Relaxed point defects in Zn3BeSe4 (P-43m)

Each is one defect in a periodic cell, named by the atoms that it adds and removes. Nearby atoms may have rearranged, and its site needn't be the most stable one. Unless it was free, the lattice is the bulk crystal's, which may come from another functional.

Co in place of one Zn atom (Be6CoSe24Zn17, charge -1, atomic moments summing to 1.9 μB), loosely relaxed in r2SCAN:
48
Lattice="-5.5407 -5.5407 5.5407 -5.5407 5.5407 5.5407 -5.5407 0 -11.0814" pbc="T T T"
Zn -8.269 0.027 -8.273
Se -6.794 1.353 -6.898
Be -5.589 0.016 -5.555
Zn -8.268 2.729 -5.579
Zn -8.352 -2.796 -5.541
Be -11.103 -0.022 -5.513
Se -9.791 -4.269 -4.266
Se -12.332 -1.359 -4.186
Se -6.894 -1.312 -4.224
Se -9.765 1.319 -4.235
Se -4.242 1.319 -4.228
Co -10.92 -2.78 -2.774
Zn -5.568 -2.752 -2.767
Zn -13.8 -0.042 -2.804
Zn -2.78 0.012 -2.78
Zn -11.085 2.764 -2.779
Zn -8.352 -0.007 -2.739
Se -9.8 -1.282 -1.276
Se -4.23 -1.31 -1.311
Se -12.397 1.319 -1.31
Se -6.857 1.324 -1.305
Se -9.783 4.225 -1.309
Zn -8.34 -2.733 -0.007
Be -11.079 0.016 0.016
Be -5.542 0.007 0.005
Zn -8.321 2.781 -0.001
Se -12.398 -1.314 1.317
Se -6.851 -1.306 1.327
Se -9.773 1.339 1.337
Se -4.21 1.302 1.304
Se -6.852 4.223 1.322
Zn -13.884 -0.001 2.74
Zn -11.083 -2.757 2.775
Zn -5.529 -2.77 2.778
Zn -8.32 0.006 2.777
Zn -5.516 2.75 2.764
Se -6.857 -4.235 4.218
Se -9.764 -1.312 4.243
Se -4.229 -1.3 4.22
Se -12.423 1.322 4.225
Se -6.857 1.311 4.228
Se -4.207 4.205 4.203
Be -11.094 0.01 5.536
Zn -8.315 2.763 5.545
Be -5.52 5.515 5.514
Zn -8.263 -2.742 5.58
Se -6.86 4.223 6.842
Se -9.768 1.302 6.856

Co in place of one Zn atom (Be6CoSe24Zn17, charge -3), loosely relaxed in r2SCAN:
48
Lattice="-5.5407 -5.5407 5.5407 -5.5407 5.5407 5.5407 -5.5407 0 -11.0814" pbc="T T T"
Se -6.848 -1.299 -9.755
Zn -8.243 0.037 -8.188
Se -6.723 1.372 -6.892
Se -9.789 -1.306 -6.827
Zn -8.22 2.712 -5.593
Be -11.036 -5.515 -5.527
Zn -8.425 -2.802 -5.453
Be -5.637 -0.018 -5.492
Be -11.08 -0.056 -5.438
Se -9.84 -4.224 -4.172
Se -6.925 -1.332 -4.162
Se -4.249 1.249 -4.218
Se -9.752 1.349 -4.236
Se -12.181 -1.444 -4.05
Zn -13.725 -0.072 -2.794
Zn -2.742 0.017 -2.77
Zn -11.072 2.76 -2.754
Zn -5.582 -2.747 -2.698
Zn -8.349 0.038 -2.695
Co -10.762 -2.859 -2.549
Se -15.26 -1.308 -1.302
Se -4.201 -1.288 -1.281
Se -9.839 -1.098 -1.273
Se -12.445 1.388 -1.282
Se -6.783 1.372 -1.296
Se -9.766 4.215 -1.283
Zn -9.17 -3.446 -0.953
Be -11.094 0.093 0.014
Zn -8.3 2.762 0.01
Be -5.529 0.02 0.083
Se -6.875 -1.333 1.212
Se -12.358 -1.309 1.306
Se -6.809 4.212 1.339
Se -4.158 1.326 1.351
Se -9.756 1.373 1.392
Zn -5.567 -2.682 2.715
Zn -13.867 0.004 2.714
Zn -8.217 -0.033 2.717
Zn -11.007 -2.736 2.752
Zn -5.481 2.753 2.817
Se -6.829 -4.203 4.222
Se -9.675 -1.315 4.251
Se -12.352 1.25 4.256
Se -6.833 1.299 4.266
Be -11.021 -0.012 5.549
Zn -8.296 2.77 5.566
Zn -8.181 -2.702 5.653
Se -9.725 1.298 6.894

Co in place of one Zn atom (Be6CoSe24Zn17, charge -2, atomic moments summing to 1.2 μB), loosely relaxed in r2SCAN:
48
Lattice="-5.5407 -5.5407 5.5407 -5.5407 5.5407 5.5407 -5.5407 0 -11.0814" pbc="T T T"
Zn -8.254 0.037 -8.24
Se -6.756 1.335 -6.862
Se -9.768 -1.292 -6.837
Zn -8.235 2.733 -5.577
Zn -8.405 -2.806 -5.491
Be -11.081 -0.029 -5.467
Be -5.622 -0.038 -5.473
Se -9.81 -4.279 -4.203
Se -6.934 -1.342 -4.163
Se -4.256 1.247 -4.213
Se -9.748 1.353 -4.225
Se -12.232 -1.4 -4.091
Zn -13.759 -0.045 -2.793
Zn -2.735 0.007 -2.774
Zn -11.073 2.781 -2.753
Zn -5.565 -2.732 -2.691
Zn -8.321 0.062 -2.702
Co -10.726 -2.813 -2.566
Se -15.264 -1.317 -1.31
Se -4.196 -1.283 -1.28
Se -12.432 1.375 -1.286
Se -6.791 1.366 -1.286
Se -9.766 4.209 -1.271
Se -9.796 -1.069 -1.21
Zn -9.114 -3.409 -0.883
Be -16.601 0 -0.011
Zn -8.302 2.757 0.024
Be -5.535 0.002 0.085
Be -11.1 0.116 0.054
Se -6.875 -1.346 1.224
Se -12.36 -1.313 1.315
Se -1.316 -1.314 1.313
Se -4.171 1.33 1.338
Se -6.814 4.209 1.335
Se -9.759 1.38 1.408
Zn -5.56 -2.682 2.718
Zn -13.848 -0.023 2.743
Zn -8.223 -0.045 2.719
Zn -11.014 -2.743 2.765
Zn -5.493 2.75 2.805
Se -6.826 -4.204 4.211
Se -9.686 -1.323 4.248
Se -12.35 1.257 4.249
Se -6.836 1.298 4.253
Zn -8.196 -2.723 5.625
Be -11.03 -0.019 5.554
Zn -8.306 2.753 5.551
Se -9.737 1.303 6.887

Co in place of one Zn atom (Be6CoSe24Zn17, atomic moments summing to 2.7 μB), loosely relaxed in r2SCAN:
48
Lattice="-5.5407 -5.5407 5.5407 -5.5407 5.5407 5.5407 -5.5407 0 -11.0814" pbc="T T T"
Zn -8.303 0.007 -8.313
Se -9.761 -1.307 -6.858
Se -6.841 1.324 -6.864
Zn -8.314 -2.77 -5.541
Be -11.072 0.001 -5.541
Be -5.531 0.004 -5.54
Zn -8.303 2.769 -5.541
Se -9.781 -4.214 -4.216
Se -12.379 -1.325 -4.216
Se -6.852 -1.312 -4.234
Se -9.762 1.313 -4.229
Se -4.224 1.317 -4.223
Co -11.081 -2.77 -2.768
Zn -13.845 -0.007 -2.769
Zn -8.311 -0.011 -2.772
Zn -2.769 -0.001 -2.77
Zn -11.077 2.772 -2.771
Zn -5.543 2.773 -2.766
Se -15.305 -1.31 -1.305
Se -9.78 -1.324 -1.324
Se -4.225 -1.316 -1.315
Se -12.397 1.315 -1.311
Se -6.855 1.307 -1.313
Se -9.763 4.227 -1.311
Zn -8.313 -2.77 -0.006
Be -11.087 0.001 0.001
Be -5.539 -0.002 0
Be -0.006 0.004 0.001
Zn -8.308 2.767 -0.001
Se -12.398 -1.306 1.319
Se -6.854 -1.315 1.309
Se -9.763 1.308 1.311
Se -4.228 1.317 1.314
Se -6.854 4.224 1.316
Zn -5.533 -2.769 2.766
Zn -13.857 0.009 2.77
Zn -8.309 -0.006 2.77
Zn -11.078 2.77 2.764
Zn -5.536 2.774 2.778
Se -6.852 -4.223 4.224
Se -9.766 -1.315 4.232
Se -12.389 1.316 4.228
Se -6.853 1.309 4.23
Zn -8.305 -2.769 5.544
Be -11.08 -0.002 5.543
Zn -8.31 2.768 5.538
Se -9.762 1.308 6.853
Se -6.854 4.226 6.853

Co in place of one Zn atom (Be6CoSe24Zn17, charge +2, atomic moments summing to 2.7 μB), relaxed in r2SCAN:
48
Lattice="-5.5407 -5.5407 5.5407 -5.5407 5.5407 5.5407 -5.5407 0 -11.0814" pbc="T T T"
Se -6.782 1.35 -6.875
Zn -8.303 -2.735 -5.554
Be -11.029 0.028 -5.57
Be -5.49 -0.008 -5.522
Zn -8.314 2.805 -5.526
Se -9.843 -4.182 -4.199
Se -12.319 -1.331 -4.203
Se -6.833 -1.312 -4.239
Se -9.753 1.317 -4.235
Se -4.236 1.328 -4.217
Co -11.087 -2.759 -2.767
Zn -8.295 -0.005 -2.807
Zn -2.768 0 -2.772
Zn -11.076 2.776 -2.772
Zn -13.862 0.002 -2.737
Zn -5.55 2.769 -2.74
Se -9.842 -1.334 -1.338
Se -4.224 -1.303 -1.311
Se -12.406 1.324 -1.305
Se -6.872 1.289 -1.311
Se -9.763 4.222 -1.301
Zn -8.295 -2.811 0.013
Be -11.129 0.027 0.027
Be -5.544 -0.01 -0.003
Be -0.042 -0.006 -0.018
Zn -8.295 2.751 0.015
Se -12.401 -1.297 1.333
Se -6.863 -1.314 1.299
Se -9.77 1.296 1.304
Se -4.237 1.316 1.325
Se -6.854 4.234 1.312
Zn -5.524 -2.774 2.742
Zn -2.759 -0.013 2.73
Zn -13.856 -0.004 2.808
Zn -8.309 -0.006 2.771
Zn -11.057 2.766 2.767
Zn -5.554 2.769 2.773
Se -6.841 -4.212 4.22
Se -9.756 -1.311 4.244
Se -4.218 -1.301 4.211
Se -12.38 1.32 4.218
Se -6.845 1.298 4.237
Se -4.241 4.231 4.241
Zn -8.326 -2.813 5.525
Be -11.077 -0.011 5.548
Zn -8.325 2.75 5.52
Se -9.749 1.291 6.85
Se -6.851 4.22 6.839

Fe in place of one Zn atom (Be6FeSe24Zn17, atomic moments summing to 3.7 μB), loosely relaxed in r2SCAN:
48
Lattice="-5.5407 -5.5407 5.5407 -5.5407 5.5407 5.5407 -5.5407 0 -11.0814" pbc="T T T"
Zn -8.3 -0.003 -8.319
Se -6.874 1.317 -6.834
Zn -8.302 -2.766 -5.561
Be -5.545 -0.001 -5.535
Zn -8.315 2.774 -5.521
Se -9.747 -4.222 -4.248
Se -6.861 -1.312 -4.225
Se -9.772 1.307 -4.224
Se -4.231 1.31 -4.22
Fe -11.079 -2.771 -2.768
Zn -5.544 -2.768 -2.766
Zn -8.31 0.002 -2.765
Zn -2.769 -0.002 -2.771
Zn -11.077 2.77 -2.771
Zn -5.545 2.773 -2.769
Se -15.296 -1.312 -1.314
Se -9.748 -1.318 -1.291
Se -4.224 -1.317 -1.314
Se -12.387 1.309 -1.316
Se -6.85 1.313 -1.306
Se -9.771 4.225 -1.306
Zn -8.303 -2.774 0.02
Be -16.615 -0.002 -0.005
Be -11.077 0.005 0.007
Be -5.534 -0.002 0.001
Zn -8.311 2.766 0
Se -12.396 -1.302 1.319
Se -6.845 -1.311 1.319
Se -9.765 1.314 1.321
Se -4.219 1.318 1.309
Se -6.855 4.223 1.314
Zn -5.53 -2.768 2.769
Zn -13.859 0 2.776
Zn -8.309 -0.004 2.771
Zn -5.53 2.773 2.767
Se -6.846 -4.23 4.22
Se -9.774 -1.311 4.223
Se -4.222 -1.302 4.223
Se -12.398 1.316 4.233
Se -6.851 1.314 4.222
Zn -8.313 -2.773 5.518
Be -11.085 -0.003 5.543
Be -5.543 0.003 5.536
Zn -8.308 2.766 5.536
Se -6.87 -1.32 6.835
Se -9.767 1.314 6.848
Se -6.846 4.222 6.847
Zn -8.306 0.004 8.305

Fe in place of one Zn atom (Be6FeSe24Zn17, charge +2, atomic moments summing to 3.7 μB), loosely relaxed in r2SCAN:
48
Lattice="-5.5407 -5.5407 5.5407 -5.5407 5.5407 5.5407 -5.5407 0 -11.0814" pbc="T T T"
Se -6.83 1.337 -6.868
Zn -8.298 -2.727 -5.571
Be -11.03 0.031 -5.579
Be -5.494 -0.013 -5.51
Zn -8.32 2.813 -5.511
Se -9.794 -4.199 -4.209
Se -12.37 -1.321 -4.22
Se -6.84 -1.31 -4.232
Se -9.76 1.324 -4.239
Se -4.239 1.317 -4.208
Fe -11.083 -2.758 -2.768
Zn -8.288 0.021 -2.811
Zn -2.767 -0.005 -2.771
Zn -11.077 2.776 -2.771
Zn -13.868 0.024 -2.731
Zn -5.551 2.768 -2.743
Se -9.791 -1.321 -1.318
Se -4.221 -1.305 -1.307
Se -12.4 1.329 -1.301
Se -6.867 1.298 -1.307
Se -9.769 4.219 -1.29
Zn -8.285 -2.829 0.037
Be -11.129 0.032 0.038
Be -5.546 -0.013 -0.005
Be -0.041 -0.014 -0.03
Zn -8.298 2.747 0.018
Se -12.404 -1.292 1.34
Se -6.861 -1.313 1.304
Se -9.772 1.299 1.311
Se -4.239 1.318 1.316
Se -6.855 4.233 1.309
Zn -5.523 -2.776 2.742
Zn -2.766 -0.02 2.713
Zn -13.851 -0.015 2.827
Zn -8.309 -0.009 2.771
Zn -11.058 2.767 2.772
Zn -5.552 2.769 2.768
Se -6.838 -4.222 4.211
Se -9.759 -1.311 4.238
Se -4.217 -1.295 4.203
Se -12.378 1.319 4.226
Se -6.842 1.299 4.23
Se -4.236 4.232 4.234
Zn -8.337 -2.828 5.499
Be -11.074 -0.012 5.549
Zn -8.319 2.744 5.517
Se -9.751 1.299 6.847
Se -6.847 4.216 6.831

Fe in place of one Zn atom (Be6FeSe24Zn17, charge -2, atomic moments summing to 2.3 μB), loosely relaxed in r2SCAN:
48
Lattice="-5.5407 -5.5407 5.5407 -5.5407 5.5407 5.5407 -5.5407 0 -11.0814" pbc="T T T"
Zn -8.288 0.011 -8.261
Se -6.82 1.308 -6.859
Zn -8.268 2.735 -5.573
Zn -8.347 -2.793 -5.51
Be -11.087 -0.028 -5.503
Be -5.574 0.003 -5.535
Se -9.781 -4.249 -4.239
Se -12.309 -1.363 -4.196
Se -6.877 -1.309 -4.211
Se -9.757 1.31 -4.228
Se -4.224 1.318 -4.229
Fe -11.059 -2.859 -2.786
Zn -5.556 -2.761 -2.776
Zn -13.788 -0.049 -2.832
Zn -2.769 0.023 -2.769
Zn -11.079 2.749 -2.77
Zn -8.373 -0.05 -2.708
Se -9.851 -1.358 -1.34
Se -15.281 -1.319 -1.328
Se -4.231 -1.302 -1.312
Se -12.405 1.313 -1.308
Se -6.848 1.32 -1.316
Se -9.766 4.231 -1.309
Zn -8.358 -2.715 -0.048
Be -16.59 -0.006 -0.009
Be -11.076 -0.024 -0.033
Be -5.54 0.029 0.01
Zn -8.311 2.775 -0.009
Se -12.382 -1.319 1.306
Se -6.87 -1.284 1.302
Se -1.314 -1.311 1.312
Se -9.774 1.323 1.312
Se -4.213 1.319 1.321
Se -6.851 4.238 1.312
Zn -13.866 0.005 2.728
Zn -11.069 -2.753 2.777
Zn -5.547 -2.748 2.764
Zn -8.31 0.036 2.772
Zn -5.523 2.777 2.776
Se -6.85 -4.221 4.232
Se -9.754 -1.285 4.242
Se -4.236 -1.315 4.237
Se -12.406 1.319 4.223
Se -6.845 1.322 4.235
Be -11.08 0.03 5.535
Zn -8.309 2.776 5.547
Zn -8.261 -2.715 5.587
Se -9.772 1.325 6.857

Fe in place of one Zn atom (Be6FeSe24Zn17, charge -4), loosely relaxed in r2SCAN:
48
Lattice="-5.5407 -5.5407 5.5407 -5.5407 5.5407 5.5407 -5.5407 0 -11.0814" pbc="T T T"
Zn -8.2 0.07 -8.212
Se -6.677 1.36 -6.892
Se -9.7 4.162 -6.908
Zn -8.115 2.754 -5.563
Zn -8.398 -2.772 -5.526
Be -5.66 -0.072 -5.464
Be -11.02 -0.082 -5.444
Se -9.91 -4.237 -4.475
Se -9.712 1.34 -4.263
Se -12.366 4.242 -4.25
Se -4.317 1.251 -4.181
Se -6.946 -1.369 -4.133
Se -12.093 -1.492 -4.045
Zn -13.669 -0.125 -2.8
Zn -2.767 -0.01 -2.83
Zn -11.038 2.748 -2.781
Zn -5.611 -2.818 -2.652
Zn -8.362 0.027 -2.683
Fe -10.652 -2.986 -2.575
Zn -9.011 -4.895 -2.388
Se -4.188 -1.313 -1.3
Se -9.894 -1.086 -1.284
Se -12.414 1.377 -1.31
Se -6.776 1.369 -1.312
Se -9.811 4.173 -1.221
Zn -9.076 -3.235 -0.706
Be -5.512 0.01 0.046
Zn -8.292 2.732 0.015
Be -11.148 0.054 0.073
Se -6.863 -1.322 1.2
Se -4.138 1.31 1.308
Se -6.787 4.181 1.327
Se -12.462 -1.198 1.388
Se -9.755 1.356 1.405
Zn -5.538 -2.71 2.673
Zn -11.078 -2.647 2.726
Zn -8.221 -0.043 2.722
Zn -5.484 2.693 2.785
Se -6.856 -4.235 4.124
Se -4.228 -1.287 4.19
Se -9.622 -1.354 4.266
Se -6.824 1.265 4.271
Se -12.257 1.21 4.364
Zn -8.11 -2.729 5.645
Be -10.933 -0.035 5.568
Zn -8.277 2.76 5.557
Se -9.649 1.267 6.913
Be -11.075 -0.043 10.936

Fe in place of one Zn atom (Be6FeSe24Zn17, charge -3, atomic moments summing to 1 μB), loosely relaxed in r2SCAN:
48
Lattice="-5.5407 -5.5407 5.5407 -5.5407 5.5407 5.5407 -5.5407 0 -11.0814" pbc="T T T"
Zn -8.214 0.064 -8.241
Se -6.717 1.334 -6.864
Se -9.696 4.159 -6.909
Zn -8.37 -2.784 -5.562
Be -11.039 -0.063 -5.464
Zn -8.13 2.775 -5.537
Be -5.669 -0.085 -5.45
Se -9.872 -4.273 -4.479
Se -9.711 1.34 -4.252
Se -4.327 1.247 -4.179
Se -12.142 -1.476 -4.072
Se -6.959 -1.383 -4.124
Zn -13.683 -0.099 -2.791
Zn -2.763 -0.004 -2.83
Zn -11.038 2.766 -2.794
Zn -5.584 -2.81 -2.658
Zn -8.345 0.039 -2.678
Fe -10.6 -2.955 -2.598
Zn -8.968 -4.91 -2.372
Se -4.184 -1.306 -1.305
Se -12.395 1.373 -1.314
Se -6.795 1.356 -1.295
Se -9.874 -1.074 -1.24
Se -9.821 4.177 -1.222
Zn -9.033 -3.227 -0.672
Be -5.516 -0.008 0.048
Zn -8.294 2.745 0.021
Be -11.151 0.06 0.105
Se -6.863 -1.34 1.211
Se -4.144 1.31 1.297
Se -6.796 4.183 1.329
Se -12.47 -1.195 1.417
Se -9.75 1.359 1.402
Zn -11.095 -2.668 2.733
Zn -5.533 -2.711 2.676
Zn -8.224 -0.048 2.721
Zn -5.481 2.695 2.777
Se -6.842 -4.232 4.122
Se -9.646 -1.358 4.249
Se -4.216 -1.284 4.188
Se -6.821 1.27 4.261
Se -12.253 1.226 4.352
Be -5.536 5.488 5.39
Zn -8.282 2.751 5.547
Zn -8.133 -2.746 5.607
Be -10.949 -0.035 5.565
Se -6.825 4.234 6.825
Se -9.658 1.273 6.908

Fe in place of one Zn atom (Be6FeSe24Zn17, charge -1, atomic moments summing to 2.8 μB), loosely relaxed in r2SCAN:
48
Lattice="-5.5407 -5.5407 5.5407 -5.5407 5.5407 5.5407 -5.5407 0 -11.0814" pbc="T T T"
Zn -8.287 0.01 -8.274
Se -6.829 1.306 -6.849
Zn -8.282 2.737 -5.558
Zn -8.333 -2.807 -5.527
Be -5.572 -0.01 -5.538
Se -9.789 -4.235 -4.234
Se -12.376 -1.314 -4.236
Se -6.873 -1.324 -4.212
Se -9.77 1.317 -4.23
Se -4.229 1.306 -4.23
Fe -11.078 -2.771 -2.772
Zn -5.558 -2.769 -2.763
Zn -13.815 -0.015 -2.799
Zn -2.768 0.013 -2.77
Zn -11.077 2.769 -2.771
Zn -8.344 -0.018 -2.741
Se -15.286 -1.324 -1.328
Se -9.784 -1.316 -1.304
Se -4.227 -1.309 -1.314
Se -12.385 1.316 -1.312
Se -6.848 1.316 -1.314
Se -9.764 4.226 -1.308
Zn -8.33 -2.745 -0.016
Be -16.588 -0.01 -0.002
Be -11.062 -0.005 -0.007
Be -5.534 0.011 0.007
Zn -8.309 2.772 -0.005
Se -12.387 -1.314 1.314
Se -6.849 -1.304 1.319
Se -9.769 1.326 1.321
Se -4.208 1.31 1.314
Se -6.851 4.232 1.315
Zn -13.873 0.012 2.733
Zn -11.078 -2.767 2.762
Zn -5.538 -2.765 2.781
Zn -8.31 0.01 2.77
Zn -5.518 2.77 2.764
Se -6.849 -4.232 4.232
Se -9.77 -1.304 4.224
Se -4.23 -1.315 4.23
Se -12.409 1.31 4.228
Se -6.85 1.325 4.221
Be -11.085 0.012 5.535
Be -5.555 -0.005 5.549
Zn -8.308 2.772 5.544
Zn -8.289 -2.743 5.556
Se -9.771 1.318 6.855
Se -6.853 4.225 6.85

Fe in place of one Zn atom (Be6FeSe24Zn17, charge +1, atomic moments summing to 4.5 μB), loosely relaxed in r2SCAN:
48
Lattice="-5.5407 -5.5407 5.5407 -5.5407 5.5407 5.5407 -5.5407 0 -11.0814" pbc="T T T"
Se -9.757 -1.302 -6.862
Se -6.846 1.327 -6.868
Zn -8.293 -2.74 -5.56
Be -11.05 0.019 -5.561
Be -5.499 -0.006 -5.525
Zn -8.328 2.802 -5.522
Se -9.777 -4.211 -4.209
Se -12.386 -1.329 -4.215
Se -6.839 -1.308 -4.239
Se -9.758 1.311 -4.228
Se -4.231 1.322 -4.213
Fe -11.083 -2.768 -2.768
Zn -8.277 0.014 -2.793
Zn -2.769 -0.009 -2.771
Zn -11.078 2.776 -2.771
Zn -5.546 2.774 -2.752
Se -9.774 -1.328 -1.325
Se -4.22 -1.314 -1.312
Se -12.4 1.314 -1.31
Se -6.859 1.308 -1.305
Se -9.766 4.224 -1.311
Zn -8.283 -2.809 0.023
Be -11.108 0.019 0.022
Be -5.542 -0.011 -0.006
Be -0.038 -0.005 -0.015
Zn -8.306 2.767 0.007
Se -12.402 -1.302 1.322
Se -6.856 -1.316 1.306
Se -9.762 1.302 1.307
Se -4.247 1.319 1.316
Se -6.856 4.226 1.315
Zn -2.786 -0.01 2.724
Zn -5.528 -2.77 2.751
Zn -13.831 -0.007 2.815
Zn -8.309 -0.011 2.77
Zn -11.056 2.774 2.765
Zn -5.557 2.773 2.776
Se -6.847 -4.22 4.212
Se -9.76 -1.316 4.237
Se -12.37 1.322 4.226
Se -6.854 1.301 4.234
Se -4.238 4.236 4.239
Zn -8.335 -2.812 5.515
Be -11.079 -0.012 5.548
Zn -8.311 2.765 5.531
Se -9.759 1.306 6.845
Se -6.85 4.223 6.85
Zn -8.337 0.018 8.335

W in place of one Zn atom (Be6Se24WZn17, charge +4), loosely relaxed in r2SCAN:
48
Lattice="-5.5407 -5.5407 5.5407 -5.5407 5.5407 5.5407 -5.5407 0 -11.0814" pbc="T T T"
Se -6.826 1.4 -6.929
Zn -8.173 -2.616 -5.646
Be -5.346 -0.087 -5.436
Zn -8.441 2.924 -5.437
Se -6.773 -1.301 -4.239
Se -9.754 1.307 -4.227
Se -4.223 1.34 -4.202
Se -9.799 -4.126 -4.142
Se -12.376 -1.378 -4.137
Zn -8.158 0.097 -2.886
W -11.086 -2.734 -2.767
Zn -2.768 -0.04 -2.771
Zn -11.076 2.782 -2.775
Zn -5.544 2.766 -2.72
Se -9.788 -1.371 -1.382
Se -4.21 -1.307 -1.303
Se -12.401 1.313 -1.315
Se -6.861 1.303 -1.299
Se -9.753 4.21 -1.319
Be -0.19 -0.087 -0.107
Be -5.554 -0.033 -0.026
Zn -8.293 2.755 0.021
Zn -8.161 -2.916 0.119
Be -11.198 0.122 0.126
Se -12.394 -1.307 1.324
Se -6.85 -1.312 1.302
Se -9.746 1.287 1.308
Se -4.298 1.315 1.312
Se -6.868 4.232 1.303
Zn -2.897 -0.095 2.606
Zn -5.535 -2.779 2.718
Zn -8.309 -0.049 2.77
Zn -10.995 2.764 2.783
Zn -5.619 2.762 2.753
Zn -13.715 -0.091 2.935
Se -6.858 -4.2 4.205
Se -9.766 -1.312 4.24
Se -4.224 -1.312 4.217
Se -12.316 1.319 4.23
Se -6.868 1.286 4.233
Se -4.309 4.235 4.241
Zn -8.458 -2.915 5.423
Be -5.404 0.134 5.401
Zn -8.327 2.752 5.515
Be -11.068 -0.034 5.566
Se -9.757 1.302 6.837
Se -6.861 4.207 6.854
Zn -8.467 0.11 8.439

W in place of one Zn atom (Be6Se24WZn17, charge +2, atomic moments summing to 1.8 μB), loosely relaxed in r2SCAN:
48
Lattice="-5.5407 -5.5407 5.5407 -5.5407 5.5407 5.5407 -5.5407 0 -11.0814" pbc="T T T"
Se -6.876 1.318 -6.863
Zn -8.252 -2.696 -5.591
Be -11.015 0.06 -5.599
Be -5.452 -0.029 -5.497
Zn -8.369 2.843 -5.49
Se -9.751 -4.217 -4.213
Se -6.814 -1.309 -4.237
Se -9.758 1.314 -4.223
Se -4.226 1.322 -4.207
W -11.084 -2.756 -2.764
Zn -8.227 0.049 -2.826
Zn -2.769 -0.024 -2.77
Zn -11.078 2.787 -2.771
Zn -5.535 2.775 -2.743
Se -9.745 -1.315 -1.31
Se -4.22 -1.313 -1.31
Se -12.401 1.319 -1.314
Se -6.854 1.311 -1.306
Se -9.763 4.216 -1.304
Be -5.543 -0.014 -0.014
Be -0.087 -0.028 -0.044
Zn -8.298 2.762 0.012
Zn -8.234 -2.853 0.063
Be -11.141 0.059 0.057
Se -12.394 -1.306 1.323
Se -6.855 -1.309 1.303
Se -9.755 1.298 1.305
Se -4.262 1.316 1.318
Se -6.859 4.23 1.309
Zn -5.537 -2.771 2.74
Zn -2.826 -0.054 2.682
Zn -8.308 -0.02 2.769
Zn -11.034 2.765 2.771
Zn -5.583 2.77 2.768
Zn -13.793 -0.051 2.858
Se -6.853 -4.215 4.209
Se -9.762 -1.307 4.236
Se -4.225 -1.308 4.219
Se -12.355 1.314 4.224
Se -6.859 1.298 4.234
Se -4.263 4.234 4.239
Zn -8.384 -2.848 5.477
Zn -8.317 2.761 5.522
Be -11.075 -0.014 5.556
Se -9.759 1.31 6.845
Se -6.854 4.215 6.845
Se -6.872 -1.316 6.855
Zn -8.386 0.051 8.369

W in place of one Zn atom (Be6Se24WZn17), relaxed in r2SCAN:
48
Lattice="-5.5407 -5.5407 5.5407 -5.5407 5.5407 5.5407 -5.5407 0 -11.0814" pbc="T T T"
Zn -8.303 -0.032 -8.293
Se -9.752 4.217 -6.853
Se -9.77 -1.324 -6.837
Se -6.845 1.287 -6.827
Be -11.064 0.022 -5.555
Zn -8.291 -2.78 -5.545
Be -5.523 -0.033 -5.502
Zn -8.309 2.764 -5.517
Se -9.756 -4.256 -4.232
Se -12.383 -1.306 -4.23
Se -6.85 -1.326 -4.207
Se -9.763 1.303 -4.214
Se -4.211 1.3 -4.216
Se -12.383 4.214 -4.221
W -11.073 -2.784 -2.764
Zn -13.849 0.008 -2.767
Zn -8.292 0.004 -2.753
Zn -2.76 -0.02 -2.76
Zn -11.065 2.77 -2.761
Zn -5.537 -2.776 -2.747
Se -9.766 -1.31 -1.294
Se -4.219 -1.322 -1.297
Se -12.376 1.305 -1.308
Se -6.831 1.314 -1.304
Se -9.759 4.216 -1.296
Zn -8.297 -2.775 0.015
Be -11.078 0.021 0.032
Be -5.526 -0.004 0.013
Zn -8.297 2.758 0.007
Se -12.372 -1.323 1.318
Se -6.843 -1.314 1.324
Se -9.758 1.316 1.333
Se -4.203 1.298 1.322
Se -6.841 4.217 1.32
Zn -11.056 -2.774 2.775
Zn -5.539 -2.777 2.783
Zn -13.836 -0.031 2.778
Zn -8.299 -0.005 2.78
Zn -5.513 2.764 2.764
Se -6.849 -4.24 4.234
Se -9.759 -1.311 4.236
Se -12.394 1.302 4.238
Se -6.84 1.318 4.224
Zn -8.305 -2.776 5.54
Be -11.08 -0.003 5.549
Be -5.544 5.508 5.523
Zn -8.302 2.757 5.552
Se -9.77 1.312 6.861

W in place of one Zn atom (Be6Se24WZn17, charge -2, atomic moments summing to 1.7 μB), loosely relaxed in r2SCAN:
48
Lattice="-5.5407 -5.5407 5.5407 -5.5407 5.5407 5.5407 -5.5407 0 -11.0814" pbc="T T T"
Se -7.042 0.897 -6.391
Zn -8.369 -2.71 -5.595
Be -10.995 -0.067 -5.484
Be -5.46 -0.141 -5.348
Se -9.753 1.343 -4.275
Se -9.821 -4.181 -4.244
Se -12.389 -1.323 -4.203
Se -6.859 -1.446 -4.099
Se -4.199 1.294 -4.148
Zn -8.44 -0.035 -2.826
Zn -11.062 2.691 -2.801
Zn -5.594 2.756 -2.771
Zn -2.752 -0.011 -2.713
W -11.51 -3.15 -2.483
Se -6.909 1.263 -1.359
Se -9.844 -1.345 -1.294
Se -4.24 -1.343 -1.299
Se -12.412 1.318 -1.287
Se -9.758 4.174 -1.276
Zn -13.133 -2.118 -0.79
Zn -8.369 -2.749 0.009
Be -11.057 0.03 0.049
Be -5.602 -0.024 -0.028
Zn -8.263 2.757 -0.009
Se -4.346 1.297 1.248
Se -6.88 -1.336 1.319
Se -9.722 1.332 1.343
Se -12.386 -1.228 1.37
Se -6.857 4.205 1.357
Zn -2.115 0.758 2.115
Zn -13.946 0.018 2.767
Zn -8.311 -0.024 2.793
Zn -5.53 2.715 2.816
Zn -5.522 -2.724 2.859
Zn -11.09 2.674 2.854
Se -9.815 -1.309 4.237
Se -4.199 -1.251 4.166
Se -6.879 -4.215 4.257
Se -12.457 1.272 4.285
Se -6.863 1.258 4.254
Zn -8.314 2.733 5.539
Be -5.544 5.519 5.534
Zn -8.335 -2.735 5.595
Be -11.111 -0.007 5.579
Se -6.83 4.161 6.795
Se -9.818 1.339 6.855
Zn -8.311 0.016 8.257
Se -9.813 -1.268 9.724
